Relaxed point defects in FeCo14Ge (P4/mmm)

Each is one defect in a periodic cell, named by the atoms that it adds and removes. Nearby atoms may have rearranged, and its site needn't be the most stable one. Unless it was free, the lattice is the bulk crystal's, which may come from another functional.

One Co vacancy (Co55Fe4Ge4, net moment 110.5 μB), relaxed in r2SCAN:
63
Lattice="-9.9585 0 0 0 -9.9585 0 4.9793 4.9793 7.1358" pbc="T T T"
Fe -4.979 -9.951 0
Co -7.479 -9.93 0
Co -2.479 -9.93 0
Fe 0 -9.847 0
Ge -7.616 -7.469 0
Co -4.979 -7.469 0
Ge -2.343 -7.469 0
Fe 0 -5.091 0
Co -7.479 -5.008 0
Fe -4.979 -4.987 0
Co -2.479 -5.008 0
Ge -7.458 -2.49 0
Co -4.979 -2.49 0
Ge -2.501 -2.49 0
Co 0 -2.49 0
Co -6.224 -6.228 1.829
Co -3.735 -6.228 1.829
Co -1.235 -3.752 1.816
Co 1.235 -3.752 1.816
Co -6.218 -3.743 1.824
Co -3.741 -3.743 1.824
Co -6.218 -1.237 1.824
Co -3.741 -1.237 1.824
Co -1.235 -1.227 1.816
Co 1.235 -1.227 1.816
Co -6.224 1.249 1.829
Co -3.735 1.249 1.829
Co -1.246 -6.221 1.856
Co 1.246 -6.221 1.856
Co -1.246 1.242 1.856
Co 1.246 1.242 1.856
Co -7.48 -2.49 3.544
Co -2.478 -2.49 3.544
Co -4.979 -4.987 3.554
Co -2.49 -4.979 3.568
Co 0 -4.971 3.581
Co 2.49 -4.979 3.568
Co -4.979 -2.49 3.568
Co 0 -2.49 3.557
Co -4.979 0.008 3.554
Co -2.49 0 3.568
Co 0 -0.008 3.581
Co 2.49 0 3.568
Co -4.979 2.49 3.579
Co -2.501 2.49 3.591
Co 0 2.49 3.567
Co 2.501 2.49 3.591
Co -6.214 -6.207 5.319
Co -3.744 -6.207 5.319
Co -1.239 -6.216 5.311
Co 1.239 -6.216 5.311
Co -6.225 -3.737 5.279
Co -3.733 -3.737 5.279
Co -1.245 -3.73 5.307
Co 1.245 -3.73 5.307
Co -6.225 -1.242 5.279
Co -3.733 -1.242 5.279
Co -1.245 -1.249 5.307
Co 1.245 -1.249 5.307
Co -6.214 1.227 5.319
Co -3.744 1.227 5.319
Co -1.239 1.237 5.311
Co 1.239 1.237 5.311

One Fe vacancy (Co56Fe3Ge4, net moment 109.4 μB), relaxed in r2SCAN:
63
Lattice="-9.9585 0 0 0 -9.9585 0 4.9793 4.9793 7.1358" pbc="T T T"
Ge -7.484 -7.484 0
Co -4.979 -7.464 0
Ge -2.474 -7.484 0
Co 0 -7.547 0
Co -7.464 -4.979 0
Fe -4.979 -4.979 0
Co -2.494 -4.979 0
Fe 0 -4.979 0
Ge -7.484 -2.474 0
Co -4.979 -2.494 0
Ge -2.474 -2.474 0
Co 0 -2.412 0
Co -7.547 0 0
Fe -4.979 0 0
Co -2.412 0 0
Co -6.219 -6.219 1.828
Co -3.739 -6.219 1.828
Co -1.239 -6.219 1.829
Co 1.239 -6.219 1.829
Co -6.219 -3.739 1.828
Co -3.739 -3.739 1.828
Co -1.239 -3.739 1.829
Co 1.239 -3.739 1.829
Co -6.219 -1.239 1.829
Co -3.739 -1.239 1.829
Co -1.225 -1.225 1.832
Co 1.225 -1.225 1.832
Co -6.219 1.239 1.829
Co -3.739 1.239 1.829
Co -1.225 1.225 1.832
Co 1.225 1.225 1.832
Co -4.979 -4.979 3.564
Co -2.485 -4.979 3.561
Co 0 -4.979 3.568
Co 2.485 -4.979 3.561
Co -4.979 -2.485 3.561
Co -2.49 -2.49 3.568
Co 0 -2.494 3.575
Co 2.49 -2.49 3.568
Co -4.979 0 3.568
Co -2.494 0 3.575
Co 0 0 3.572
Co 2.494 0 3.575
Co -4.979 2.485 3.561
Co -2.49 2.49 3.568
Co 0 2.494 3.575
Co 2.49 2.49 3.568
Co -6.204 -6.204 5.304
Co -3.754 -6.204 5.304
Co -1.24 -6.218 5.307
Co 1.24 -6.218 5.307
Co -6.204 -3.754 5.304
Co -3.754 -3.754 5.304
Co -1.24 -3.741 5.307
Co 1.24 -3.741 5.307
Co -6.218 -1.24 5.307
Co -3.741 -1.24 5.307
Co -1.24 -1.24 5.308
Co 1.24 -1.24 5.308
Co -6.218 1.24 5.307
Co -3.741 1.24 5.307
Co -1.24 1.24 5.308
Co 1.24 1.24 5.308
